Relaxed point defects in Zr5RuSb2 (I4/mcm)

Each is one defect in a periodic cell, named by the atoms that it adds and removes. Nearby atoms may have rearranged, and its site needn't be the most stable one. Unless it was free, the lattice is the bulk crystal's, which may come from another functional.

One Sb vacancy (Ru6Sb11Zr30, net moment 0.7 μB), relaxed in r2SCAN:
47
Lattice="0 11.0887 0 5.5444 -5.5444 8.4742 22.1774 0 16.9483" pbc="T T T"
Zr 2.313 0.806 2.83
Zr 3.326 6.318 2.859
Zr 5.506 -0.039 4.288
Zr 6.318 3.326 5.616
Sb 3.738 1.808 5.682
Zr 4.754 7.815 5.673
Sb 7.352 9.282 5.682
Zr 5.835 0.291 7.119
Ru 5.343 5.478 7.064
Zr 6.389 -3.304 8.474
Zr 8.819 -0.871 8.474
Zr 10.075 2.237 8.474
Zr 7.781 4.531 8.474
Sb 9.263 7.248 8.474
Ru 11.022 -0.202 9.884
Zr 11.101 5.557 9.927
Zr 10.255 -2.328 11.237
Sb 9.251 3.707 11.199
Zr 14.305 4.71 11.237
Zr 13.359 -0.791 11.276
Zr 11.895 2.313 11.305
Sb 12.893 7.349 11.361
Ru 11.23 0.142 12.711
Zr 13.401 0.806 14.118
Zr 14.414 6.318 14.09
Zr 17.439 7.857 14.118
Sb 14.795 -1.838 14.224
Zr 15.799 3.216 14.186
Zr 16.646 0.012 15.496
Ru 16.567 5.343 15.539
Sb 18.337 -1.826 16.948
Zr 19.874 0.905 16.948
Zr 17.538 3.241 16.948
Sb 20.53 3.897 16.948
Zr 18.873 6.389 16.948
Zr 21.307 8.819 16.948
Zr 22.468 5.835 18.303
Ru 21.976 -0.066 18.358
Sb 20.371 -3.737 19.741
Zr 21.387 2.271 19.75
Sb 23.985 3.738 19.741
Zr 22.951 -2.219 19.807
Zr 22.139 5.506 21.135
Ru 22.319 0.142 21.185
Sb 23.982 -3.74 22.535
Zr 24.448 -0.791 22.621
Zr 25.393 4.71 22.66

One Zr vacancy (Ru6Sb12Zr29), relaxed in r2SCAN:
47
Lattice="0 11.0887 0 5.5444 -5.5444 8.4742 22.1774 0 16.9483" pbc="T T T"
Sb 1.76 3.784 2.679
Zr 2.301 0.834 2.834
Zr 3.332 6.368 2.844
Zr 5.544 0 4.298
Sb 3.753 1.791 5.724
Zr 6.368 3.243 5.661
Zr 4.721 7.845 5.661
Sb 7.336 9.297 5.724
Ru 5.544 5.544 7.063
Zr 5.544 0 7.209
Sb 9.303 7.33 8.446
Zr 6.368 -3.332 8.455
Zr 8.877 -0.824 8.455
Zr 10.255 2.301 8.465
Zr 7.845 4.711 8.465
Sb 7.305 1.76 8.62
Ru 11.089 0 9.887
Zr 11.089 5.544 9.887
Zr 10.255 -2.301 11.308
Zr 13.301 -0.824 11.318
Zr 11.922 2.301 11.308
Sb 9.303 3.759 11.327
Zr 14.332 4.711 11.308
Sb 12.874 7.33 11.327
Ru 11.089 0 12.71
Sb 14.842 -1.791 14.049
Zr 13.39 0.823 14.112
Zr 15.81 3.243 14.112
Zr 14.332 6.368 14.135
Zr 17.456 7.845 14.112
Zr 16.633 0 15.475
Ru 16.633 5.544 15.537
Sb 18.419 -1.786 16.92
Zr 19.877 0.834 16.939
Zr 17.467 3.244 16.939
Zr 18.845 6.368 16.929
Zr 21.354 8.877 16.929
Sb 20.417 3.784 17.094
Ru 22.177 0 18.361
Sb 20.417 -3.784 19.627
Zr 23.001 -2.212 19.792
Zr 21.354 2.212 19.792
Zr 22.177 5.544 21.038
Ru 22.177 0 21.184
Sb 23.969 -3.753 22.523
Zr 24.478 -0.823 22.609
Zr 25.421 4.721 22.587

One Ru vacancy (Ru5Sb12Zr30, net moment 2.3 μB), relaxed in r2SCAN:
47
Lattice="0 11.0887 0 5.5444 -5.5444 8.4742 22.1774 0 16.9483" pbc="T T T"
Zr 2.26 0.79 2.828
Zr 3.267 6.354 2.833
Ru 5.544 5.544 4.298
Sb 3.734 1.811 5.649
Sb 7.355 9.278 5.649
Zr 6.351 3.235 5.661
Zr 4.738 7.853 5.661
Zr 5.544 0 7.069
Ru 5.544 5.544 7.192
Zr 6.335 -3.285 8.471
Zr 8.811 -0.81 8.465
Sb 7.353 1.814 8.491
Zr 10.279 2.278 8.465
Zr 7.804 4.754 8.471
Sb 9.275 7.353 8.491
Ru 11.089 0 9.887
Zr 11.089 5.544 9.887
Zr 10.279 -2.278 11.308
Zr 13.366 -0.81 11.308
Zr 11.899 2.278 11.308
Sb 9.275 3.735 11.282
Zr 14.373 4.754 11.302
Sb 12.902 7.353 11.282
Zr 11.089 5.544 12.704
Sb 14.822 -1.811 14.124
Zr 13.398 0.807 14.135
Sb 18.444 1.811 14.124
Zr 15.827 3.235 14.112
Zr 14.324 6.351 14.112
Zr 17.44 7.853 14.112
Zr 16.633 0 15.543
Ru 16.633 5.544 15.475
Zr 19.918 0.79 16.945
Zr 17.443 3.267 16.94
Zr 18.911 6.354 16.94
Zr 21.387 8.829 16.945
Sb 18.447 -1.809 16.966
Sb 20.368 3.731 16.966
Zr 22.177 5.544 18.361
Sb 20.368 -3.731 19.756
Zr 22.968 -2.26 19.776
Zr 21.387 2.26 19.776
Sb 23.987 3.731 19.756
Ru 22.177 0 21.055
Zr 22.177 5.544 21.178
Zr 24.486 -0.807 22.586
Zr 25.413 4.738 22.609

One interstitial O atom (ORu6Sb12Zr30), relaxed in r2SCAN with the lattice free:
49
Lattice="0.0225 -11.1044 0 5.541 5.541 8.5179 -0.0449 22.2088 17.0359" pbc="T T T"
Ru 0.177 -0.179 1.428
Zr 0.868 -2.328 2.845
Zr 0.132 -5.676 4.247
Zr 3.342 -6.388 5.687
Sb 1.8 -3.697 5.687
Zr 2.337 -0.831 5.687
Zr 0.823 2.219 5.687
O 1.272 4.267 5.687
Zr 0.11 5.429 7.127
Sb 3.777 -1.84 8.529
Zr 3.281 6.321 8.535
Zr 0.845 8.776 8.528
Zr 2.304 0.78 8.558
Zr 4.758 3.234 8.558
Sb 1.848 3.69 8.828
Zr 5.542 -0.003 9.939
Ru 0.155 10.925 9.946
Zr 3.299 4.691 11.416
Sb 1.816 7.325 11.363
Zr 4.759 7.799 11.357
Zr 2.304 10.234 11.363
Zr 0.825 13.344 11.416
Sb 3.79 1.749 11.487
Ru 5.398 5.601 12.783
Zr -0.029 16.65 12.793
Zr 4.755 3.29 14.205
Zr 3.233 6.367 14.205
Zr 0.807 8.765 14.205
Sb 3.672 9.302 14.205
Zr 2.227 11.888 14.205
Sb 1.782 14.838 14.205
Ru 5.398 5.601 15.626
Zr -0.029 16.65 15.617
Sb 3.767 12.853 16.923
Zr 2.304 10.234 17.046
Zr 0.825 13.344 16.994
Zr 3.277 15.796 16.994
Sb 1.793 18.429 17.047
Zr 4.759 7.799 17.053
Zr 5.519 11.101 18.471
Sb 1.826 14.795 19.581
Zr 4.736 14.339 19.851
Zr 3.259 17.425 19.874
Sb 3.732 20.368 19.881
Zr 2.259 22.989 19.851
Ru 5.457 16.786 21.301
Zr 4.69 18.951 22.723
Sb 3.714 23.988 22.723
Ru 5.457 16.786 24.144

One interstitial H atom (HRu8Sb16Zr40), relaxed in r2SCAN with the lattice free:
65
Lattice="-0.0767 0.0116 -11.2418 0.0432 11.1334 5.6097 11.0494 0.0108 -5.5454" pbc="T T T"
Sb 7.279 1.814 -13.992
Zr 10.175 2.393 -14.031
Zr 8.806 0.868 -11.289
Sb 3.663 1.815 -11.21
Zr 6.313 3.236 -11.161
Sb 9.213 3.806 -11.191
Zr 10.204 8.802 -11.228
Zr 7.714 6.417 -11.117
Zr 5.496 0.053 -9.805
Ru -0.058 0.27 -9.845
Ru 5.486 5.342 -9.809
Zr 3.274 6.41 -8.496
Zr 8.823 10.329 -8.485
Sb 7.317 1.813 -8.383
Zr 10.212 2.387 -8.41
Zr 4.676 3.233 -8.438
Sb 1.775 3.792 -8.417
Sb 9.234 7.378 -8.394
Zr 6.338 7.938 -8.352
Zr 2.191 0.848 -8.326
Zr 7.736 4.763 -8.284
Zr -0.032 5.638 -7.035
Ru 5.505 5.829 -7.008
Zr 5.497 11.115 -7.007
Zr 8.833 0.844 -5.663
Zr 3.272 4.751 -5.69
Sb 3.701 1.802 -5.619
Zr 0.808 2.375 -5.581
Sb 9.243 3.795 -5.582
Sb 1.804 7.382 -5.611
Zr 4.694 7.978 -5.639
Zr 10.244 8.793 -5.61
Sb 7.373 9.404 -5.643
Zr 6.35 3.225 -5.524
Zr 7.805 6.441 -5.486
Zr 2.215 10.328 -5.529
H 6.085 7.044 -4.454
Zr 5.524 0.064 -4.183
Ru -0.017 0.264 -4.225
Ru 5.501 5.283 -4.189
Zr 0.004 5.535 -4.226
Zr 3.286 6.402 -2.88
Zr 8.856 10.327 -2.872
Zr 4.699 3.204 -2.815
Sb 1.809 3.776 -2.784
Sb 9.27 7.38 -2.775
Zr 0.83 8.783 -2.784
Sb 3.721 9.355 -2.805
Zr 2.225 0.832 -2.71
Zr 7.799 4.742 -2.664
Zr 6.395 7.995 -2.721
Zr 0.005 5.624 -1.414
Ru 5.565 5.828 -1.378
Ru 0.022 10.898 -1.426
Zr 5.56 11.095 -1.386
Zr 3.322 4.745 -0.079
Zr 0.844 2.371 0.038
Sb 1.836 7.365 0.012
Zr 4.732 7.925 -0.026
Sb 7.38 9.352 0.062
Zr 2.257 10.313 0.088
Zr 0.024 5.525 1.397
Zr 0.867 8.78 2.838
Sb 3.764 9.346 2.8
Ru 0.045 10.89 4.194

One interstitial B atom (BRu8Sb16Zr40), relaxed in r2SCAN with the lattice free:
65
Lattice="-0.0903 0.0529 -11.2091 0.013 11.1787 5.5537 11.0565 -0.0053 -5.516" pbc="T T T"
Zr 10.181 2.417 -13.997
Zr 5.44 0.081 -12.617
Zr 10.952 5.711 -12.57
Zr 8.773 0.89 -11.264
Sb 3.62 1.894 -11.172
Zr 6.282 3.3 -11.17
Zr 10.123 8.884 -11.217
Sb 9.202 3.841 -11.121
Zr 7.655 6.472 -11.13
Zr 5.46 0.118 -9.801
Ru -0.072 0.333 -9.814
Ru 5.51 5.429 -9.775
Zr 3.219 6.514 -8.456
Zr 8.741 10.382 -8.487
Sb 7.302 1.85 -8.409
Zr 10.198 2.42 -8.395
Zr 4.662 3.323 -8.425
Sb 1.752 3.88 -8.401
Sb 9.177 7.434 -8.4
Zr 6.253 7.984 -8.364
Zr 2.165 0.928 -8.288
Zr 7.703 4.805 -8.271
Zr 11.009 5.689 -6.962
Ru 10.992 10.97 -6.986
Ru 5.399 5.937 -6.93
Zr 4.468 8.453 -5.769
Zr 8.83 0.836 -5.656
Sb 1.706 7.495 -5.67
Sb 7.294 9.457 -5.664
Sb 3.672 1.831 -5.643
Zr 0.797 2.427 -5.582
Zr 6.378 3.087 -5.586
Sb 9.236 3.815 -5.6
Zr 3.292 4.849 -5.645
Zr 10.174 8.84 -5.625
Zr 2.053 10.489 -5.522
Zr 7.628 6.425 -5.437
B 5.024 6.586 -4.77
Zr 5.524 0.072 -4.227
Ru -0.034 0.3 -4.231
Zr -0.007 5.612 -4.237
Ru 5.746 4.974 -3.969
Zr 3.256 6.495 -2.973
Zr 6.257 7.943 -2.925
Zr 8.787 10.377 -2.916
Sb 7.377 1.8 -2.8
Zr 4.629 3.031 -2.818
Sb 1.796 3.849 -2.782
Sb 9.208 7.429 -2.798
Zr 0.762 8.865 -2.817
Sb 3.645 9.465 -2.827
Zr 2.175 0.873 -2.716
Zr 7.984 4.695 -2.632
Zr 5.535 11.166 -1.453
Ru 5.545 5.788 -1.39
Ru 11.006 10.96 -1.392
Zr 3.334 4.819 -0.101
Zr 4.699 7.94 -0.122
Zr 0.832 2.428 0.003
Sb 1.792 7.429 -0.026
Sb 7.331 9.381 -0.024
Zr 2.19 10.384 0.028
Zr 0 5.572 1.364
Sb 3.715 9.424 2.642
Zr 0.799 8.859 2.786

One interstitial S atom (Ru8SSb16Zr40), relaxed in r2SCAN with the lattice free:
65
Lattice="0 0 -11.3832 0.0106 11.159 5.6916 11.159 0.0106 -5.6916" pbc="T T T"
Zr 10.339 2.347 -14.246
Sb 7.413 1.838 -13.892
Zr 11.157 5.582 -12.811
Zr 8.957 0.843 -11.388
Sb 3.783 1.82 -11.388
Zr 6.418 3.382 -11.388
Sb 9.364 3.789 -11.388
Zr 7.896 6.358 -11.388
Zr 10.333 8.821 -11.388
Ru 5.403 5.606 -9.965
Zr 11.157 5.582 -9.965
Sb 7.413 1.838 -8.884
Zr 4.814 3.34 -8.57
Sb 1.8 3.743 -8.554
Zr 6.427 7.866 -8.561
Zr 2.281 0.842 -8.524
Zr 10.339 2.347 -8.531
Zr 7.921 4.764 -8.531
Zr 3.258 6.4 -8.538
Sb 9.328 7.384 -8.53
Sb 3.741 9.314 -8.516
Zr 8.925 10.398 -8.515
Ru 5.346 5.613 -7.143
Zr 5.548 11.122 -7.117
Zr 9.309 0.854 -5.697
S 6.914 1.339 -5.697
Sb 3.677 1.803 -5.697
Zr 0.774 2.311 -5.697
Zr 6.429 3.735 -5.697
Sb 9.399 3.824 -5.697
Zr 3.237 4.748 -5.697
Zr 8.006 6.466 -5.697
Sb 1.826 7.399 -5.697
Zr 4.826 7.842 -5.697
Zr 10.341 8.874 -5.697
Sb 7.405 9.367 -5.697
Zr 2.268 10.399 -5.697
Ru 5.346 5.613 -4.25
Ru 0.039 10.919 -4.25
Zr 5.548 11.122 -4.276
Zr 2.281 0.842 -2.869
Zr 7.921 4.764 -2.862
Zr 3.258 6.4 -2.855
Sb 9.328 7.384 -2.863
Zr 0.826 8.831 -2.855
Sb 3.741 9.314 -2.877
Zr 8.925 10.398 -2.878
Zr 4.814 3.34 -2.824
Sb 1.8 3.743 -2.839
Zr 6.427 7.866 -2.832
Zr 5.528 11.101 -1.48
Zr 0.024 5.598 -1.426
Ru 5.403 5.606 -1.428
Ru 0.032 10.976 -1.428
Zr 0.882 2.42 -0.005
Zr 3.289 4.755 -0.005
Sb 1.83 7.403 -0.005
Zr 4.791 7.835 -0.005
Sb 7.388 9.261 -0.005
Zr 2.262 10.364 -0.005
Zr 0.024 5.598 1.416
Ru 0.032 10.976 1.418
Zr 5.528 11.101 1.47
Zr 0.826 8.831 2.845
Ru 0.039 10.919 4.24

One interstitial F atom (FRu8Sb16Zr40), relaxed in r2SCAN with the lattice free:
65
Lattice="-0.0574 0.057 11.2896 -0.0469 -11.0927 5.5893 11.0912 0.0472 5.5879" pbc="T T T"
Zr 0.819 -2.311 2.695
Zr 5.527 0.02 4.136
Zr 0.035 -5.608 4.163
Zr 0.808 -8.785 5.547
Zr 3.2 -6.406 5.548
Zr 2.066 -0.755 5.505
Sb 1.786 -3.74 5.57
Zr 4.77 -3.459 5.634
Sb 7.384 -1.778 5.578
F 4.236 -1.29 5.569
Ru 5.78 -5.484 6.974
Ru 11.012 -0.172 6.956
Zr 5.543 0.002 7.003
Zr 2.248 -10.255 8.289
Zr 4.69 -7.834 8.291
Sb 1.771 -7.332 8.322
Zr 7.861 -6.351 8.286
Zr 0.812 -2.307 8.334
Zr 3.217 -4.707 8.447
Sb 9.285 -3.707 8.407
Zr 6.364 -3.227 8.438
Zr 8.787 -0.787 8.44
Sb 3.731 -1.784 8.634
Ru -0.01 -10.836 9.755
Zr -0.005 -5.584 9.809
Ru 5.308 -5.612 9.772
Zr 6.333 -7.761 11.083
Zr 8.811 -10.237 11.235
Sb 3.699 -9.235 11.151
Zr 0.765 -8.723 11.189
Sb 9.263 -7.307 11.158
Zr 3.191 -6.345 11.2
Zr 7.831 -4.671 11.178
Sb 1.746 -3.723 11.215
Zr 10.211 -2.279 11.184
Sb 7.308 -1.752 11.228
Zr 2.183 -0.776 11.154
Zr 4.693 -3.284 11.275
Ru 5.735 -5.443 12.611
Zr 11.009 -5.444 12.565
Ru 11 -0.16 12.6
Sb 3.684 -1.737 13.795
Zr 2.211 -10.243 13.944
Sb 7.304 -9.237 13.948
Zr 4.664 -7.801 13.94
Zr 7.822 -6.318 13.914
Zr 10.218 -8.707 14.029
Sb 1.744 -7.311 13.97
Sb 9.25 -3.677 14.048
Zr 3.163 -4.657 14.097
Zr 6.319 -3.206 14.072
Zr 8.762 -0.757 14.08
Zr 5.509 -10.993 15.385
Ru -0.029 -10.823 15.408
Ru 5.262 -5.564 15.417
Zr 6.288 -7.744 16.734
Sb 3.668 -9.253 16.79
Sb 9.217 -7.295 16.803
Zr 7.837 -4.655 16.825
Zr 10.215 -2.231 16.821
Zr 8.77 -10.224 16.874
Zr 5.52 -11.006 18.223
Zr 10.976 -5.427 18.21
Sb 7.276 -9.209 19.658
Zr 10.193 -8.689 19.69
